Relaxed structures from a DFT study of an O vacancy holding one H in amorphous In-Ga oxide (In:Ga = 2:1)

They can include metastable forms and reference structures, such as a clean host or a free molecule. Learned potentials proposed many of the starting structures, and made any amorphous part.

A periodic cell (Ga24HIn48O107, charge +1), relaxed in r2SCAN:
180
Lattice="13.1928 0 0 0 13.1928 0 0 0 13.1928" pbc="T T T"
O 9.284 3.253 0.116
In 1.258 6.929 0.127
O 12.448 8.057 0.1
O 4.54 10.465 0.085
O 3.949 2.768 0.236
In 11.316 12.202 0.28
In 4.705 7.142 0.389
In 8.32 9.231 0.356
Ga 0.295 1.696 0.459
O 6.604 2.607 0.607
In 3.202 11.955 0.656
In 8.067 12.323 0.717
O 9.604 0.524 0.809
In 0.533 9.707 0.803
Ga 10.944 7.071 0.88
O 6.63 8.027 0.869
O 1.716 0.319 1.088
Ga 10.708 4.207 1.2
Ga 5.221 3.657 1.318
O 5.5 5.405 1.28
In 7.491 6.096 1.313
O 4.596 0.27 1.417
O 12.309 0.666 1.534
O 1.39 2.938 1.473
O 7.19 10.691 1.617
O 9.631 5.801 1.657
In 8.355 2.136 1.798
O 12.155 10.948 1.848
O 3.846 8.23 1.879
In 5.343 9.67 1.873
O 1.874 10.882 1.912
O 12.214 5.125 2.089
O 1.07 7.793 2.116
In 3.043 1.639 2.196
O 9.136 8.911 2.246
O 10.315 2.796 2.364
O 7.373 0.272 2.455
Ga 0.409 4.03 2.577
O 11.337 7.686 2.626
In 0.495 12.551 2.652
O 4.321 11.322 2.842
O 4.326 3.197 2.895
In 10.883 9.781 3.021
Ga 5.621 12.738 2.962
Ga 11.424 1.563 3.19
O 7.336 3.161 3.323
O 7.426 6.397 3.336
O 1.531 5.221 3.43
In 12.965 6.734 3.572
In 2.689 7.73 3.578
O 12.759 2.833 3.698
In 9.585 6.483 3.676
In 7.965 9.829 3.765
Ga 2.74 10.885 3.813
O 9.495 11.277 3.807
O 6.009 8.945 3.867
O 2.141 0.83 3.952
O 4.855 0.86 4.036
O 4.209 6.388 4.071
Ga 5.927 7.041 4.138
O 12.387 0.214 4.183
Ga 5.788 2.5 4.233
O 1.052 11.418 4.35
O 6.611 11.713 4.295
O 9.802 1.368 4.398
In 3.305 4.524 4.444
O 9.544 4.545 4.447
In 8.37 12.946 4.427
Ga 8.593 2.963 4.747
O 3.167 9.376 4.777
O 11.857 9.639 4.845
O 9.102 8.111 4.899
O 11.452 6.415 5.092
O 1.081 7.442 5.106
In 0.605 1.827 5.221
O 5.189 3.907 5.242
Ga 3.445 0.392 5.268
O 7.152 1.612 5.301
In 12.444 11.531 5.448
In 5.446 10.413 5.486
O 3.591 11.756 5.471
O 2.269 3.182 5.667
In 11.05 4.422 5.815
O 6.378 6.903 5.949
O 7.462 9.711 6.112
In 10.852 8.293 6.162
O 12.103 2.604 6.341
Ga 7.853 7.908 6.351
O 9.292 3.029 6.502
In 10.379 1.125 6.551
O 8.708 12.905 6.577
O 4.326 1.187 6.69
O 1.663 0.814 6.811
In 5.495 5.106 6.85
Ga 0.896 7.572 6.891
In 2.523 10.527 6.915
O 11.822 12.887 6.891
In 6.392 0.669 6.993
O 3.587 6.051 6.99
O 4.565 9.697 7.245
Ga 2.9 2.329 7.261
O 10.407 10.114 7.293
O 0.483 10.987 7.256
O 6.29 11.797 7.313
O 9.229 7.507 7.513
In 8.46 11.026 7.508
O 12.413 8.022 7.672
O 11.388 4.878 7.79
H 0.937 6.072 7.758
O 7.176 4.709 7.932
O 2.075 8.615 7.915
O 4.134 3.656 7.981
In 4.128 7.799 7.969
In 0.356 12.965 8.131
In 12.239 3.086 8.44
O 1.405 3.231 8.39
In 8.574 3.193 8.468
In 12.042 10.121 8.533
O 3.336 11.716 8.542
O 10.291 1.888 8.618
In 2.511 5.012 8.552
Ga 5.102 11.107 8.574
O 7.027 1.729 8.657
O 5.934 7.151 8.731
In 12.225 6.175 9.105
Ga 9.288 8.197 9.224
O 8.067 9.699 9.17
O 12.793 1.339 9.355
Ga 7.027 5.692 9.492
O 3.366 1.453 9.556
O 12.058 11.975 9.602
O 3.055 6.819 9.709
In 4.831 3.001 9.804
O 8.926 12.267 9.842
O 5.542 12.518 9.888
In 10.701 0.386 9.992
O 4.954 9.91 10.013
Ga 3.429 12.85 10.028
In 1.421 1.955 10.148
O 10.595 7.018 10.077
O 12.461 4.282 10.232
O 8.496 4.437 10.204
O 10.423 9.59 10.24
O 0.2 9.805 10.184
O 1.468 12.758 10.165
O 8.031 7.148 10.254
In 1.73 8.368 10.341
In 7.346 0.475 10.366
In 6.401 8.484 10.371
O 5.641 4.872 10.458
O 3.089 4.196 10.618
O 0.102 7.103 10.609
Ga 8.941 10.661 10.808
Ga 0.212 11.581 10.861
Ga 4.13 5.901 11.005
O 8.975 1.651 11.199
O 6.088 2.115 11.172
In 11.726 8.389 11.374
In 9.358 6.038 11.551
O 5.085 7.393 11.584
O 7.391 9.948 11.709
In 5.515 11.206 11.654
O 11.429 0.468 11.939
In 7.636 3.424 11.934
O 3.82 12.796 11.905
Ga 12.41 4.361 12.037
O 1.151 2.27 12.102
O 1.814 8.732 12.437
O 6.774 12.845 12.364
O 7.69 5.418 12.593
O 13.067 11.277 12.605
Ga 10.253 1.758 12.653
In 2.386 3.898 12.675
O 11.066 5.479 12.743
O 3.171 5.918 12.746
In 5.215 1.116 12.797
O 9.81 7.879 12.754
O 9.538 11.088 12.757
O 0.668 5.036 12.901
O 11.887 2.913 13.147

A periodic cell (Ga24HIn48O107, charge +1), relaxed in HSE06:
180
Lattice="13.1928 0 0 0 13.1928 0 0 0 13.1928" pbc="T T T"
O 9.276 3.245 0.146
O 12.43 8.048 0.122
O 4.557 10.488 0.089
O 3.945 2.784 0.217
In 1.269 6.92 0.188
In 11.304 12.196 0.241
Ga 0.288 1.707 0.448
In 4.73 7.11 0.409
In 8.314 9.226 0.355
O 6.6 2.594 0.617
In 0.513 9.721 0.749
In 3.219 11.964 0.668
In 8.06 12.31 0.721
O 9.584 0.513 0.797
Ga 10.933 7.05 0.908
O 6.647 8.008 0.869
O 1.721 0.325 1.1
Ga 10.703 4.182 1.208
Ga 5.214 3.644 1.315
O 5.522 5.386 1.294
In 7.504 6.088 1.32
O 4.59 0.294 1.425
O 12.306 0.652 1.488
O 1.383 2.943 1.456
O 7.181 10.676 1.607
O 9.633 5.784 1.679
In 8.35 2.113 1.805
O 1.857 10.876 1.85
O 12.137 10.936 1.806
O 3.871 8.211 1.876
In 5.333 9.67 1.867
O 12.213 5.105 2.083
O 1.082 7.76 2.137
In 3.027 1.641 2.196
O 9.15 8.924 2.227
O 10.314 2.762 2.368
O 7.379 0.251 2.463
Ga 0.402 4.012 2.581
O 11.334 7.675 2.644
In 0.472 12.524 2.593
O 4.307 11.334 2.82
O 4.32 3.181 2.89
In 10.883 9.784 3.01
Ga 5.622 12.74 2.966
Ga 11.427 1.54 3.191
O 7.353 3.12 3.347
O 7.433 6.394 3.336
O 1.524 5.187 3.436
In 12.966 6.721 3.573
In 2.702 7.731 3.575
O 12.77 2.8 3.688
In 9.588 6.46 3.695
In 7.961 9.816 3.736
Ga 2.747 10.89 3.812
O 9.467 11.261 3.784
O 6.02 8.936 3.86
O 2.167 0.874 3.979
O 12.395 0.188 4.133
O 4.879 0.852 4.055
O 4.207 6.377 4.075
Ga 5.929 7.03 4.138
Ga 5.805 2.484 4.256
O 1.056 11.427 4.283
O 6.599 11.697 4.292
O 9.802 1.348 4.418
In 3.307 4.506 4.419
In 8.368 12.922 4.443
O 9.553 4.527 4.464
O 3.202 9.377 4.733
Ga 8.614 2.935 4.76
O 11.828 9.68 4.842
O 9.111 8.102 4.891
O 11.452 6.408 5.091
O 1.086 7.432 5.081
In 0.62 1.848 5.224
O 5.177 3.894 5.242
Ga 3.459 0.395 5.269
O 7.156 1.591 5.336
In 12.485 11.549 5.421
In 5.451 10.398 5.484
O 3.578 11.754 5.476
O 2.264 3.215 5.683
In 11.048 4.422 5.828
O 6.389 6.884 5.944
O 7.464 9.701 6.109
In 10.856 8.306 6.152
O 12.108 2.618 6.342
Ga 7.857 7.899 6.332
O 9.295 3.025 6.52
In 10.379 1.124 6.564
O 8.759 12.86 6.563
O 4.314 1.189 6.702
O 1.649 0.846 6.824
In 5.485 5.089 6.845
O 11.844 12.907 6.843
Ga 0.912 7.576 6.864
In 6.37 0.672 7.016
O 3.613 6.052 7.033
In 2.548 10.555 6.963
O 0.507 11.021 7.22
Ga 2.895 2.349 7.26
O 4.581 9.712 7.25
O 10.431 10.083 7.334
O 6.314 11.808 7.324
O 9.225 7.518 7.503
In 8.483 11 7.482
O 12.428 8.02 7.641
O 11.416 4.884 7.78
H 0.951 6.077 7.762
O 2.102 8.621 7.836
O 7.146 4.701 7.945
O 4.128 3.652 8.006
In 4.123 7.814 7.974
In 0.339 12.983 8.108
In 12.248 3.1 8.445
O 1.408 3.242 8.421
In 8.56 3.188 8.475
In 12.095 10.106 8.525
O 10.293 1.888 8.627
In 2.511 5.022 8.558
Ga 5.134 11.122 8.586
O 3.37 11.73 8.565
O 7.081 1.689 8.653
O 5.914 7.181 8.755
In 12.192 6.198 9.094
Ga 9.275 8.2 9.214
O 8.105 9.723 9.175
O 12.787 1.347 9.34
Ga 6.997 5.699 9.492
O 3.374 1.475 9.609
O 12.075 11.977 9.57
O 3.018 6.858 9.724
In 4.782 3.047 9.859
O 8.946 12.29 9.905
O 5.555 12.536 9.904
In 10.713 0.375 9.975
O 5.002 9.937 10.024
Ga 3.453 12.87 10.042
In 1.412 1.924 10.148
O 10.545 6.994 10.068
O 0.366 9.895 10.059
O 12.425 4.315 10.227
O 8.462 4.434 10.204
O 1.482 12.801 10.154
O 8.01 7.151 10.252
O 10.452 9.581 10.267
In 7.351 0.485 10.382
In 1.7 8.364 10.384
In 6.392 8.48 10.401
O 5.603 4.912 10.461
O 3.07 4.246 10.626
O 0.016 7.187 10.574
Ga 8.958 10.659 10.81
Ga 0.244 11.595 10.822
Ga 4.1 5.94 11.016
O 8.937 1.688 11.222
O 6.072 2.134 11.172
In 11.617 8.319 11.433
In 9.326 6.016 11.543
O 5.06 7.417 11.61
O 7.406 9.943 11.71
In 5.531 11.218 11.662
O 11.392 0.474 11.921
In 7.64 3.406 11.947
O 3.831 12.798 11.918
Ga 12.392 4.376 12.033
O 1.139 2.284 12.09
O 6.77 12.853 12.379
O 1.779 8.705 12.459
O 13.033 11.264 12.547
O 7.692 5.391 12.609
Ga 10.23 1.754 12.654
In 2.372 3.905 12.668
O 11.042 5.482 12.738
In 5.212 1.122 12.799
O 3.17 5.919 12.777
O 9.794 7.852 12.766
O 9.533 11.079 12.773
O 0.668 5.064 12.851
O 11.875 2.923 13.137

A periodic cell (Ga24HIn48O107, net moment 1 μB), relaxed in r2SCAN:
180
Lattice="13.1928 0 0 0 13.1928 0 0 0 13.1928" pbc="T T T"
O 12.364 8.053 0.039
O 9.29 3.269 0.111
O 4.501 10.498 0.069
In 11.266 12.153 0.22
In 4.612 7.16 0.341
In 8.248 9.273 0.312
Ga 0.294 1.609 0.441
O 3.965 2.727 0.37
O 6.631 2.612 0.598
In 0.534 9.631 0.748
In 3.163 11.94 0.713
In 8.044 12.351 0.734
O 9.593 0.537 0.816
Ga 10.82 7.125 0.789
O 6.546 8.062 0.807
Ga 10.683 4.229 1.198
O 5.467 5.421 1.239
O 1.732 0.245 1.263
Ga 5.278 3.661 1.327
In 7.453 6.157 1.257
O 4.594 0.262 1.445
O 12.271 0.593 1.439
O 1.373 2.84 1.479
O 9.606 5.807 1.643
O 7.11 10.735 1.599
In 8.36 2.149 1.795
O 3.797 8.271 1.846
O 12.088 10.871 1.777
In 5.287 9.694 1.867
O 1.801 10.793 1.946
O 1.05 7.718 1.96
O 12.211 5.049 2.184
O 9.048 8.972 2.195
In 3.047 1.621 2.301
O 10.314 2.807 2.353
O 7.359 0.309 2.462
O 11.208 7.747 2.504
Ga 0.343 3.852 2.602
In 0.336 12.371 2.555
O 4.464 3.157 2.931
O 4.25 11.336 2.862
In 10.797 9.814 3.01
Ga 5.597 12.746 2.971
Ga 11.355 1.477 3.106
O 7.42 6.476 3.275
In 12.827 6.848 3.335
O 7.391 3.163 3.352
O 1.656 4.83 3.439
In 2.652 7.764 3.527
O 12.767 2.587 3.677
In 9.537 6.517 3.675
In 7.918 9.888 3.731
O 9.461 11.323 3.749
O 4.269 6.456 3.948
O 5.955 9.024 3.887
Ga 2.694 10.941 3.9
O 12.176 0.013 4.03
O 4.859 0.839 4.097
Ga 5.956 7.134 4.141
O 2.223 1.247 4.213
Ga 5.87 2.446 4.269
In 3.619 4.538 4.346
O 6.623 11.748 4.267
O 9.81 1.4 4.388
O 1.087 11.719 4.405
In 8.378 12.989 4.437
O 9.596 4.596 4.484
Ga 8.67 3.007 4.746
O 11.982 9.592 4.699
O 1.1 7.011 4.825
O 9.162 8.223 4.843
O 2.891 9.379 4.823
O 11.401 6.533 5.011
Ga 0.964 5.202 5.235
In 0.342 1.385 5.27
O 7.209 1.566 5.318
O 5.359 3.894 5.3
Ga 3.432 0.442 5.405
In 12.406 11.443 5.529
O 3.6 11.784 5.513
In 5.513 10.547 5.559
In 11.144 4.55 5.84
O 6.524 6.923 5.896
O 2.287 4.176 5.962
In 10.974 8.345 6.143
O 7.525 9.803 6.071
O 12.128 2.679 6.309
Ga 7.928 8.005 6.302
In 10.427 1.168 6.539
O 9.319 3.041 6.505
O 8.849 12.923 6.561
O 12.214 0.026 6.669
O 4.391 1.298 6.744
O 1.786 0.879 6.822
In 5.579 5.202 6.878
O 3.812 6.289 6.883
O 10.624 10.439 7.024
In 2.54 10.478 7.013
In 6.428 0.744 7.052
O 4.639 9.757 7.235
O 0.505 11.022 7.282
O 6.365 11.872 7.305
O 9.285 7.643 7.468
In 8.569 11.061 7.479
Ga 2.97 2.186 7.642
O 11.284 4.847 7.907
H 0.767 5.956 7.898
O 12.125 8.11 7.886
O 4.141 3.725 8.045
O 7.229 4.758 7.965
In 2.453 5.144 8.025
In 4.122 7.9 8.129
In 0.506 12.984 8.235
O 1.446 3.269 8.295
In 12.267 3.072 8.409
O 2.327 8.919 8.409
In 8.649 3.254 8.467
In 12.066 10.095 8.523
O 3.431 11.9 8.46
O 10.355 1.884 8.611
Ga 5.147 11.192 8.571
O 7.147 1.761 8.677
O 5.954 7.168 8.75
In 12.38 6.281 8.96
O 8.116 9.73 9.1
Ga 9.337 8.163 9.224
O 12.93 1.375 9.395
O 3.224 1.495 9.495
Ga 6.995 5.705 9.533
O 2.981 6.596 9.634
O 12.06 11.98 9.552
O 8.958 12.292 9.834
In 4.756 3.052 9.898
O 5.605 12.569 9.892
In 10.743 0.389 9.98
O 5.001 9.963 9.986
Ga 3.322 12.89 10.046
O 10.645 6.934 10.074
O 1.478 12.505 10.135
In 1.352 2.517 10.238
O 8.49 4.438 10.225
O 8.041 7.17 10.247
O 10.38 9.562 10.213
O 12.76 4.102 10.284
In 1.735 8.354 10.289
O 0.038 9.714 10.295
In 7.373 0.495 10.379
In 6.375 8.477 10.399
O 5.604 4.893 10.508
O 0.16 7.001 10.722
Ga 8.908 10.653 10.735
O 3.047 3.98 10.836
Ga 0.161 11.502 10.874
Ga 4.004 5.831 10.977
O 8.976 1.68 11.21
O 6.059 2.118 11.179
In 11.752 8.36 11.278
In 9.358 6.021 11.514
O 4.949 7.4 11.522
In 5.484 11.255 11.636
O 7.361 9.969 11.662
O 11.401 0.446 11.925
In 7.633 3.417 11.934
O 3.804 12.834 11.895
Ga 12.394 4.341 12.037
O 1.308 2.051 12.186
O 1.818 8.72 12.39
O 6.763 12.868 12.382
O 7.681 5.423 12.571
O 13.09 11.305 12.641
Ga 10.259 1.76 12.655
O 11.059 5.46 12.742
O 3.104 5.888 12.739
O 9.683 7.873 12.707
O 9.484 11.096 12.742
In 5.192 1.112 12.814
In 2.374 3.828 12.863
O 0.62 4.932 13.009
O 11.889 2.874 13.129
In 1.142 6.882 13.076

A periodic cell (Ga24HIn48O107, net moment 1 μB), relaxed in HSE06:
180
Lattice="13.1928 0 0 0 13.1928 0 0 0 13.1928" pbc="T T T"
O 12.366 8.04 0.004
O 9.284 3.271 0.148
O 4.52 10.537 0.072
In 11.246 12.163 0.212
In 8.258 9.275 0.314
Ga 0.288 1.627 0.45
O 3.968 2.738 0.368
In 4.663 7.114 0.354
O 6.637 2.608 0.613
In 0.504 9.641 0.691
In 3.173 11.953 0.719
O 9.575 0.538 0.823
Ga 10.826 7.121 0.777
O 6.573 8.048 0.802
In 8.036 12.345 0.755
Ga 10.689 4.216 1.209
O 5.515 5.401 1.25
O 1.742 0.259 1.273
Ga 5.281 3.649 1.335
In 7.49 6.158 1.252
O 12.274 0.593 1.429
O 4.586 0.279 1.453
O 1.371 2.85 1.485
O 7.099 10.723 1.598
O 9.629 5.803 1.66
In 8.358 2.136 1.81
O 3.824 8.247 1.813
O 12.072 10.884 1.758
O 1.06 7.718 1.946
In 5.279 9.693 1.853
O 1.777 10.795 1.851
O 12.228 5.05 2.18
O 9.052 8.988 2.194
In 3.042 1.623 2.314
O 10.314 2.792 2.37
O 7.353 0.297 2.479
O 11.221 7.77 2.479
In 0.345 12.356 2.517
Ga 0.35 3.855 2.62
O 4.231 11.342 2.847
O 4.467 3.144 2.935
In 10.786 9.836 2.991
Ga 5.587 12.746 2.98
Ga 11.367 1.472 3.116
O 7.436 6.459 3.267
In 12.823 6.864 3.309
O 7.413 3.126 3.39
O 1.671 4.824 3.443
In 2.677 7.76 3.492
O 12.765 2.598 3.692
In 9.545 6.497 3.684
In 7.903 9.885 3.711
O 9.427 11.32 3.74
O 4.278 6.439 3.934
O 5.964 9.007 3.866
Ga 2.72 10.931 3.924
O 12.226 0.019 4.015
O 4.85 0.834 4.109
Ga 5.968 7.119 4.125
O 2.221 1.248 4.227
Ga 5.883 2.424 4.295
In 3.628 4.528 4.337
O 1.094 11.673 4.344
O 6.596 11.73 4.271
O 9.818 1.375 4.402
O 9.628 4.588 4.515
In 8.36 12.977 4.456
O 11.943 9.636 4.691
Ga 8.708 2.992 4.755
O 1.105 7.036 4.77
O 9.154 8.202 4.835
O 2.983 9.353 4.762
O 11.409 6.549 4.989
Ga 0.99 5.248 5.226
In 0.339 1.4 5.275
O 7.194 1.518 5.344
O 5.346 3.872 5.307
Ga 3.428 0.443 5.414
In 12.459 11.454 5.501
O 3.574 11.78 5.539
In 5.501 10.518 5.559
In 11.209 4.556 5.812
O 6.525 6.901 5.883
O 2.299 4.226 5.957
In 10.951 8.367 6.115
O 7.507 9.78 6.056
O 12.121 2.669 6.323
Ga 7.922 7.987 6.287
O 9.298 3.01 6.522
O 12.204 0.015 6.645
In 10.416 1.159 6.556
O 8.878 12.888 6.555
O 1.768 0.88 6.834
O 4.375 1.277 6.768
In 5.576 5.182 6.867
O 3.836 6.281 6.918
O 10.604 10.417 7.032
In 6.406 0.734 7.08
In 2.571 10.544 7.118
O 4.636 9.773 7.252
O 0.522 11.043 7.276
O 6.371 11.867 7.296
In 8.564 11.033 7.436
O 9.272 7.666 7.465
Ga 2.963 2.165 7.68
H 0.779 5.961 7.844
O 12.129 8.134 7.824
O 11.321 4.855 7.872
O 7.203 4.76 7.974
In 2.458 5.135 8.023
O 4.132 3.702 8.067
In 4.127 7.905 8.129
In 0.466 13.002 8.225
O 1.446 3.271 8.3
In 12.248 3.076 8.416
O 2.355 8.94 8.434
In 8.62 3.25 8.467
In 12.051 10.1 8.498
O 3.487 11.921 8.518
O 10.351 1.886 8.625
Ga 5.202 11.203 8.606
O 7.17 1.734 8.681
O 5.946 7.2 8.777
In 12.355 6.33 8.881
O 8.133 9.772 9.091
Ga 9.313 8.183 9.221
O 12.925 1.38 9.387
O 3.197 1.499 9.528
Ga 6.973 5.715 9.535
O 12.043 11.983 9.526
O 2.967 6.595 9.634
In 4.722 3.069 9.936
O 8.987 12.326 9.918
O 5.704 12.546 9.914
In 10.75 0.396 9.988
O 10.623 6.941 10.043
O 5.03 9.975 10.01
O 1.449 12.474 10.108
Ga 3.268 12.9 10.081
In 1.315 2.551 10.247
O 8.47 4.444 10.217
O 8.027 7.182 10.245
O 10.371 9.553 10.23
O 12.749 4.043 10.305
In 1.702 8.324 10.267
O 0.016 9.703 10.256
In 7.395 0.513 10.408
In 6.359 8.471 10.44
O 5.575 4.911 10.5
O 0.121 6.993 10.628
Ga 8.909 10.659 10.732
O 3.024 3.99 10.849
Ga 0.13 11.48 10.842
Ga 3.986 5.846 10.983
O 8.954 1.723 11.241
O 6.048 2.139 11.189
In 11.753 8.335 11.25
In 9.353 6.031 11.493
O 4.94 7.399 11.543
In 5.509 11.273 11.644
O 7.377 9.964 11.665
O 11.374 0.465 11.93
In 7.645 3.419 11.947
O 3.814 12.844 11.889
Ga 12.389 4.354 12.044
O 1.292 2.062 12.189
O 1.772 8.698 12.349
O 6.761 12.887 12.418
O 7.704 5.415 12.572
O 13.027 11.287 12.597
Ga 10.243 1.77 12.676
O 11.044 5.463 12.728
O 9.668 7.856 12.717
In 5.199 1.122 12.826
O 3.123 5.877 12.764
O 9.473 11.1 12.784
In 2.369 3.823 12.867
O 0.635 4.958 12.972
In 1.188 6.885 13.132
O 11.881 2.896 13.151

A periodic cell (Ga24HIn48O107, charge -1), relaxed in r2SCAN:
180
Lattice="13.1928 0 0 0 13.1928 0 0 0 13.1928" pbc="T T T"
In 1.242 6.9 0.074
O 12.405 8.023 0.082
O 4.551 10.526 0.058
O 9.3 3.247 0.174
In 11.297 12.155 0.235
In 8.307 9.223 0.323
O 3.983 2.741 0.363
In 4.704 7.109 0.356
Ga 0.338 1.652 0.473
O 6.631 2.592 0.631
In 0.537 9.648 0.731
In 3.2 11.967 0.678
In 8.059 12.31 0.722
O 9.604 0.505 0.813
O 6.61 8.025 0.844
Ga 10.905 7.09 0.9
O 1.77 0.287 1.235
Ga 10.717 4.17 1.257
O 5.511 5.4 1.294
In 7.502 6.118 1.341
O 4.628 0.27 1.428
O 12.324 0.595 1.413
Ga 5.274 3.648 1.38
O 1.407 2.898 1.535
O 7.186 10.663 1.604
O 9.653 5.773 1.693
O 12.127 10.831 1.748
In 8.381 2.098 1.82
O 3.806 8.28 1.777
In 5.323 9.675 1.834
O 1.839 10.818 1.867
O 1.077 7.709 2.064
O 12.204 5.002 2.215
O 9.166 8.87 2.191
In 3.082 1.614 2.323
O 10.347 2.741 2.417
O 7.381 0.248 2.462
In 0.388 12.402 2.549
Ga 0.383 3.893 2.694
O 11.358 7.635 2.667
O 4.293 11.342 2.809
O 4.368 3.218 2.955
In 10.882 9.769 3.029
Ga 5.618 12.741 2.979
Ga 11.399 1.415 3.199
O 7.364 3.137 3.332
O 7.472 6.436 3.341
In 2.701 7.82 3.521
O 1.483 5.094 3.56
In 13.002 6.664 3.587
O 12.835 2.54 3.718
In 9.631 6.457 3.709
In 7.952 9.781 3.704
O 9.438 11.23 3.731
O 6.007 8.934 3.833
O 4.245 6.428 3.868
Ga 2.782 10.953 3.864
O 12.034 12.993 3.887
O 4.829 0.858 4.04
Ga 5.953 7.038 4.149
O 2.197 1.146 4.183
Ga 5.815 2.47 4.27
O 1.133 11.577 4.333
O 6.587 11.689 4.281
O 9.794 1.33 4.405
In 3.424 4.6 4.437
In 8.373 12.897 4.43
O 9.503 4.577 4.581
Ga 8.629 2.927 4.742
O 3.27 9.422 4.756
O 11.914 9.702 4.814
O 9.182 8.145 4.874
O 1.081 7.61 4.983
O 5.297 3.93 5.244
O 11.462 6.4 5.194
O 7.166 1.525 5.269
Ga 3.446 0.463 5.405
In 12.502 11.592 5.446
In 0.731 2.147 5.454
In 5.45 10.388 5.487
O 3.611 11.813 5.508
O 2.342 3.537 5.915
O 6.501 6.877 5.917
In 10.835 4.575 6.146
In 10.941 8.35 6.138
O 7.484 9.708 6.078
Ga 7.928 7.922 6.321
O 12.124 2.861 6.391
In 10.402 1.106 6.536
O 9.237 2.904 6.503
O 8.814 12.845 6.548
O 12.127 0.003 6.729
O 4.446 1.294 6.732
O 3.847 6.174 6.661
Ga 0.989 7.465 6.845
O 1.811 0.924 6.856
In 5.603 5.082 6.897
In 2.574 10.576 6.99
In 6.488 0.718 7.056
O 10.49 10.22 7.226
O 4.611 9.722 7.277
O 0.53 11.079 7.254
O 6.37 11.832 7.313
Ga 3.027 2.341 7.506
In 2.138 5.173 7.532
O 9.302 7.569 7.502
In 8.486 11.001 7.49
O 12.492 8.057 7.611
H 12.82 5.226 7.679
O 2.102 8.689 7.92
O 4.145 3.807 8.046
O 7.267 4.76 7.995
In 4.111 7.776 7.959
O 10.583 4.544 8.243
In 0.486 13.059 8.205
O 1.398 3.347 8.296
In 12.142 3.041 8.503
In 8.751 3.307 8.534
In 12.132 10.089 8.457
O 3.438 11.877 8.469
O 10.338 1.737 8.613
Ga 5.162 11.187 8.574
O 7.222 1.765 8.661
O 5.937 7.167 8.729
In 12.139 6.009 9.095
O 8.063 9.699 9.141
Ga 9.274 8.178 9.245
O 12.966 1.404 9.444
O 3.235 1.546 9.47
O 12.088 11.952 9.534
Ga 6.984 5.703 9.557
O 3.016 6.775 9.604
In 4.721 3.107 9.896
O 8.928 12.262 9.878
O 5.595 12.602 9.877
In 10.727 0.296 9.996
O 4.975 9.995 10.007
Ga 3.345 12.944 10.019
O 10.581 6.964 10.075
O 1.501 12.523 10.103
In 1.407 2.571 10.21
In 1.673 8.253 10.233
O 10.383 9.545 10.244
O 0.11 9.694 10.189
O 12.62 4.123 10.327
O 8.425 4.459 10.318
O 8.005 7.175 10.292
In 7.376 0.534 10.369
In 6.334 8.489 10.379
O 5.565 4.936 10.513
O 0.05 6.985 10.599
O 3.026 4.048 10.849
Ga 8.912 10.634 10.783
Ga 0.208 11.487 10.825
Ga 3.972 5.889 10.943
O 8.968 1.704 11.24
O 6.047 2.151 11.167
In 11.742 8.34 11.324
O 4.968 7.41 11.544
In 9.333 6.028 11.576
In 5.511 11.282 11.623
O 7.365 9.95 11.694
O 11.391 0.436 11.924
O 3.813 12.862 11.879
In 7.625 3.414 11.994
Ga 12.398 4.35 12.109
O 1.277 2.148 12.181
O 1.753 8.688 12.343
O 6.785 12.881 12.376
O 7.677 5.418 12.65
O 13.057 11.248 12.569
Ga 10.263 1.751 12.666
In 5.205 1.134 12.804
O 11.056 5.462 12.771
O 3.136 5.91 12.764
O 9.774 7.846 12.757
O 9.512 11.068 12.752
In 2.396 3.86 12.883
O 0.648 4.985 12.999
O 11.891 2.878 13.173
